Relaxed surfaces of In3S4 (R-3m)

Miller indices refer to the conventional cell with roughly a = 3.8 Å, c = 36.8 Å. A slab's termination, or an adsorbate's site, needn't be the most stable one. Unless it was free, the lattice is the bulk crystal's, which may come from another functional.

A (0001) slab (In3S4), relaxed in r2SCAN:
7
Lattice="3.8557 0 0 -1.9278 3.3391 0 0 0 23.5616" pbc="T T F"
S 0 0 7.17
In 0 2.226 8.359
S 1.928 1.113 10.222
In 0 0 11.781
S 0 2.226 13.34
In 1.928 1.113 15.203
S 0 0 16.392
